Relaxed crystal structures

Hf2NbC3 (C2/c), no spin, relaxed in r2SCAN:
{"group": "C2/c", "cell": {"a": 5.613, "b": 9.719, "c": 5.611, "beta": 109.49}, "sites": [["Hf", "4e", 0, 0.0836, 0.25], ["Hf", "4e", 0, 0.7505, 0.25], ["Nb", "4e", 0, 0.4165, 0.25], ["C", "8f", 0.2446, 0.4183, -0.0013], ["C", "4d", 0.25, 0.25, 0.5]]}
